Relaxed crystal structures

ScRuAl (P-6m2), relaxed in r2SCAN:
{"group": "P-6m2", "cell": {"a": 4.273, "c": 3.231}, "sites": [["Sc", "1a", 0, 0, 0], ["Ru", "1d", "1/3", "2/3", 0.5], ["Al", "1f", "2/3", "1/3", 0.5]]}

ScRhAl (I4mm), relaxed in r2SCAN:
{"group": "I4mm", "cell": {"a": 3.047, "c": 10.691}, "sites": [["Sc", "2a", 0, 0, 0], ["Rh", "2a", 0, 0, 0.3325], ["Al", "2a", 0, 0, 0.7055]]}
